Relaxed crystal structures

YRh2H6 (C2/m), relaxed in r2SCAN:
{"group": "C2/m", "cell": {"a": 5.597, "b": 5.598, "c": 5.831, "beta": 117.92}, "sites": [["Y", "2a", 0, 0, 0], ["Rh", "4h", 0, 0.2518, 0.5], ["H", "4i", 0.2398, 0, 0.4991], ["H", "8j", 0.1545, 0.2558, 0.8183]]}

YB8 (R-3m), relaxed in r2SCAN:
{"group": "R-3m", "cell": {"a": 5.444, "c": 8.564}, "sites": [["Y", "3a", 0, 0, 0], ["B", "6c", 0, 0, 0.2974], ["B", "18h", 0.1526, 0.8474, 0.4348]]}

YB9 (P-3m1), no spin, relaxed in r2SCAN:
{"group": "P-3m1", "cell": {"a": 5.304, "c": 21.469}, "sites": [["Y", "2d", "2/3", "1/3", 0.101], ["Y", "2c", 0, 0, 0.3065], ["Y", "2d", "2/3", "1/3", 0.4995], ["B", "6g", 0.3376, 0, 0], ["B", "6i", 0.1125, 0.8875, 0.068], ["B", "6i", 0.221, 0.779, 0.1335], ["B", "12j", 0.6711, 0.6674, 0.2017], ["B", "6i", 0.4461, 0.5539, 0.2695], ["B", "6i", 0.5538, 0.4462, 0.3347], ["B", "12j", 0.3359, 0.3373, 0.4055]]}

YScB8 (P4/mbm), relaxed in r2SCAN:
{"group": "P4/mbm", "cell": {"a": 7.019, "c": 7.923}, "sites": [["Y", "4g", 0.3184, 0.8184, 0], ["Sc", "4h", 0.32, 0.82, 0.5], ["B", "4e", 0, 0, 0.1033], ["B", "4e", 0, 0, 0.4005], ["B", "8k", 0.0865, 0.5865, 0.2574], ["B", "16l", 0.1771, 0.0382, 0.2549]]}

Y3VBe2B12 (Pbam), relaxed in r2SCAN:
{"group": "Pbam", "cell": {"a": 5.903, "b": 11.417, "c": 10.364}, "sites": [["Y", "4g", 0.124, 0.1515, 0], ["Y", "8i", 0.1267, 0.1503, 0.3357], ["V", "4g", 0.1222, 0.4202, 0], ["Be", "8i", 0.1334, 0.4136, 0.3317], ["B", "8i", 0.2842, 0.3154, 0.172], ["B", "8i", 0.3631, 0.4678, 0.1692], ["B", "8i", 0.3864, 0.047, 0.169], ["B", "8i", 0.4758, 0.1917, 0.1687], ["B", "4h", 0.2845, 0.3144, 0.5], ["B", "4h", 0.3623, 0.4682, 0.5], ["B", "4h", 0.389, 0.0453, 0.5], ["B", "4h", 0.4732, 0.1911, 0.5]]}

YZr2B5H (R-3m), relaxed in r2SCAN:
{"group": "R-3m", "cell": {"a": 3.22, "c": 64.012}, "sites": [["Y", "6c", 0, 0, 0.14], ["Zr", "6c", 0, 0, 0.0276], ["Zr", "6c", 0, 0, 0.0823], ["B", "6c", 0, 0, 0.3333], ["B", "6c", 0, 0, 0.3883], ["B", "6c", 0, 0, 0.2783], ["B", "6c", 0, 0, 0.4434], ["B", "6c", 0, 0, 0.2234], ["H", "6c", 0, 0, 0.1759]]}

Y3Sc2Al5B20 (Cmmm), relaxed in r2SCAN:
{"group": "Cmmm", "cell": {"a": 7.283, "b": 9.282, "c": 17.494}, "sites": [["Y", "4i", 0, 0.3, 0], ["Y", "8n", 0, 0.3001, 0.3982], ["Sc", "8n", 0, 0.3005, 0.199], ["Al", "4g", 0.18, 0, 0], ["Al", "8o", 0.1812, 0, 0.199], ["Al", "8o", 0.1798, 0, 0.3983], ["B", "8o", 0.3794, 0, 0.1019], ["B", "16r", 0.2229, 0.16, 0.1021], ["B", "8n", 0, 0.0932, 0.1027], ["B", "8o", 0.3793, 0, 0.2961], ["B", "16r", 0.2229, 0.16, 0.2958], ["B", "8n", 0, 0.0932, 0.295], ["B", "4h", 0.378, 0, 0.5], ["B", "8q", 0.2224, 0.1592, 0.5], ["B", "4j", 0, 0.0919, 0.5]]}

Li3Y5W2B20 (Cmmm), relaxed in r2SCAN:
{"group": "Cmmm", "cell": {"a": 7.34, "b": 9.409, "c": 18.074}, "sites": [["Y", "4i", 0, 0.2988, 0], ["Y", "8n", 0, 0.3004, 0.4008], ["Y", "8n", 0, 0.2998, 0.2012], ["Li", "4g", 0.1698, 0, 0], ["W", "8o", 0.1691, 0, 0.1998], ["Li", "8o", 0.1709, 0, 0.3996], ["B", "8o", 0.3779, 0, 0.1001], ["B", "16r", 0.2232, 0.1585, 0.1019], ["B", "8n", 0, 0.0924, 0.101], ["B", "8o", 0.3767, 0, 0.3005], ["B", "16r", 0.2236, 0.1573, 0.298], ["B", "8n", 0, 0.0916, 0.3001], ["B", "4h", 0.3792, 0, 0.5], ["B", "8q", 0.2213, 0.1598, 0.5], ["B", "4j", 0, 0.0895, 0.5]]}

Y3Sc2Al5B20 (C2/m), relaxed in r2SCAN:
{"group": "C2/m", "cell": {"a": 9.285, "b": 7.286, "c": 17.495, "beta": 89.94}, "sites": [["Y", "4i", 0.2999, 0, 0], ["Sc", "4i", 0.2994, 0, 0.201], ["Y", "4i", 0.6993, 0, 0.2014], ["Y", "4i", 0.3008, 0, 0.4005], ["Sc", "4i", 0.7008, 0, 0.4004], ["Al", "4g", 0, 0.1797, 0], ["Al", "8j", -0.0004, 0.1805, 0.2014], ["Al", "8j", 0.0005, 0.1806, 0.4005], ["B", "8j", -0.0019, 0.3787, 0.102], ["B", "8j", 0.1599, 0.2212, 0.1021], ["B", "8j", 0.8408, 0.2239, 0.1021], ["B", "4i", 0.0937, 0, 0.1031], ["B", "4i", 0.9088, 0, 0.1021], ["B", "8j", 0.0001, 0.3792, 0.301], ["B", "8j", 0.16, 0.2229, 0.3011], ["B", "8j", 0.8401, 0.2228, 0.3009], ["B", "4i", 0.0931, 0, 0.3005], ["B", "4i", 0.907, 0, 0.3017], ["B", "4h", 0, 0.3792, 0.5], ["B", "8j", 0.1599, 0.2228, 0.5], ["B", "4i", 0.093, 0, 0.5005]]}
